Relaxed structures: Ba0.5Ca0.5ZrO3/La0.5Bi0.5In0.5Y0.5O3 on La0.5Bi0.5In0.5Y0.5O3(001)

Each layer is strained to the substrate's lattice, and an alloy is one ordered cell. In a superlattice, the layers' middles were held while the interfaces relaxed.

Bulk La0.5Bi0.5In0.5Y0.5O3, strained in its (001) plane, started from a⁻a⁻c⁺ tilts (La0.5Bi0.5In0.5Y0.5O3), relaxed in r2SCAN:
{"group": "P-1", "cell": {"a": 5.901, "b": 5.901, "c": 8.361, "alpha": 90.1, "beta": 90.36, "gamma": 90.0}, "sites": [["Bi", "2i", 0.4704, 0.9868, 0.752], ["In", "1a", 0, 0, 0], ["In", "1h", 0.5, 0.5, 0.5], ["La", "2i", 0.044, 0.4953, 0.2523], ["O", "2i", 0.0425, 0.1169, 0.7549], ["O", "2i", 0.1804, 0.6847, 0.9464], ["O", "2i", 0.1873, 0.6723, 0.5487], ["O", "2i", 0.3098, 0.1816, 0.0696], ["O", "2i", 0.3114, 0.1965, 0.4241], ["O", "2i", 0.4541, 0.6372, 0.2535], ["Y", "1b", 0, 0, 0.5], ["Y", "1e", 0.5, 0.5, 0]]}

Bulk La0.5Bi0.5In0.5Y0.5O3, strained in its (001) plane, started from a⁻a⁻c⁻ tilts (La0.5Bi0.5In0.5Y0.5O3), relaxed in r2SCAN:
{"group": "P-1", "cell": {"a": 5.901, "b": 5.901, "c": 8.593, "alpha": 90.25, "beta": 90.3, "gamma": 90.0}, "sites": [["Bi", "2i", 0.428, 0.9882, 0.2186], ["In", "1a", 0, 0, 0], ["In", "1h", 0.5, 0.5, 0.5], ["La", "2i", 0.0357, 0.4945, 0.276], ["O", "2i", 0.0491, 0.9006, 0.2441], ["O", "2i", 0.1875, 0.6779, 0.5345], ["O", "2i", 0.1951, 0.2939, 0.0662], ["O", "2i", 0.2829, 0.2263, 0.4258], ["O", "2i", 0.3171, 0.8312, 0.9774], ["O", "2i", 0.4954, 0.6101, 0.2534], ["Y", "1b", 0, 0, 0.5], ["Y", "1e", 0.5, 0.5, 0]]}

A superlattice of the two layers (5 Ba, 6 Bi, 6 Ca, 6 In, 7 La, 72 O, 7 Y and 11 Zr atoms), relaxed in r2SCAN:
120
Lattice="5.901 0 0 0 5.901 0 0.0461 0.1688 49.7059" pbc="T T T"
O 4.126 1.009 0.063
O 4.972 4.027 0.494
O 0.278 0.364 2.035
O 2.427 2.825 2.102
Ba 2.959 5.808 2.051
Ca 0.075 2.782 2.274
O 4.609 4.217 3.726
O 4.236 1.31 4.013
Zr 2.919 2.944 4.102
Zr 5.882 5.881 4.093
O 1.612 4.598 4.181
O 1.202 1.713 4.511
Ba 2.898 0.058 6.144
O 3.372 3.138 6.157
Ca 5.808 3.062 6.185
O 5.651 5.511 6.153
O 1.244 1.707 7.783
O 4.242 1.292 8.196
Zr 2.95 2.951 8.194
O 1.659 4.609 8.191
Zr 5.901 5.901 8.194
O 4.657 4.194 8.604
O 0.215 0.413 10.242
O 2.534 2.739 10.242
Ca 0.092 2.855 10.242
Ba 3.003 5.847 10.242
O 4.657 4.194 11.879
O 4.242 1.292 12.287
Zr 2.95 2.95 12.29
O 1.659 4.609 12.293
Zr 5.901 5.901 12.29
O 1.244 1.707 12.701
Ba 2.898 0.054 14.339
Ca 5.809 3.046 14.339
O 3.367 3.162 14.339
O 5.686 5.488 14.339
O 1.229 1.71 16.005
O 1.657 4.604 16.331
Zr 2.929 2.941 16.396
Zr 5.895 5.863 16.401
O 4.25 1.299 16.468
O 4.65 4.185 16.776
Ca 0.052 2.768 18.325
O 0.287 0.322 18.444
O 2.479 2.838 18.454
Ba 2.98 5.807 18.454
O 4.763 4.102 20.016
O 4.234 1.199 20.332
Zr 3.06 2.964 20.507
Zr 5.91 5.902 20.534
O 1.762 4.62 20.841
O 1.357 1.601 20.937
O 3.623 2.811 22.469
Ca 0.098 3.205 22.51
O 5.321 5.55 22.475
La 2.927 0.266 22.59
O 1.158 1.776 23.982
O 1.814 4.796 24.104
Y 2.921 2.951 24.582
In 0.041 5.946 24.587
O 4.012 1.007 24.903
O 4.843 4.103 25.163
Bi 5.844 2.857 26.648
O 0.709 0.253 26.657
O 2.15 3.274 26.728
La 3 5.67 26.691
O 4.759 4.11 28.136
O 3.977 1.15 28.352
In 2.969 2.996 28.79
Y 5.921 5.958 28.782
O 1.95 4.84 29.204
O 1.187 1.883 29.441
La 2.938 0.311 30.867
O 3.781 2.732 30.855
Bi 0.101 3.181 30.906
O 5.229 5.708 30.922
O 1.088 1.89 32.402
O 1.877 4.899 32.535
Y 2.968 3.015 32.984
In 5.919 5.966 32.984
O 4.059 1.132 33.432
O 4.848 4.141 33.565
O 0.711 0.328 35.033
Bi 5.844 2.854 35.057
O 2.162 3.299 35.103
La 3 5.72 35.093
O 4.765 4.15 36.529
O 3.992 1.193 36.757
In 2.975 3.041 37.164
Y 5.926 5.992 37.164
O 1.959 4.889 37.571
O 1.186 1.932 37.799
La 2.951 0.363 39.236
O 3.788 2.783 39.225
Bi 0.106 3.229 39.272
O 5.24 5.754 39.295
O 1.11 1.938 40.76
O 1.903 4.947 40.893
Y 2.99 3.063 41.338
In 0.043 6.012 41.336
O 4.089 1.182 41.796
O 4.883 4.179 41.898
O 0.743 0.365 43.381
Bi 5.871 2.893 43.393
La 3.032 5.762 43.447
O 2.186 3.34 43.453
O 4.782 4.198 44.838
O 4.017 1.216 45.131
In 3.008 3.086 45.506
Y 0.064 6.01 45.499
O 1.978 4.916 45.929
O 1.224 1.95 46.152
O 3.829 2.864 47.53
La 2.987 0.437 47.573
O 5.33 5.748 47.65
Bi 0.171 3.21 47.675
O 1.223 1.832 49.097
O 1.85 4.958 49.268
Y 3.111 3.141 49.697
Zr 5.907 6 49.665
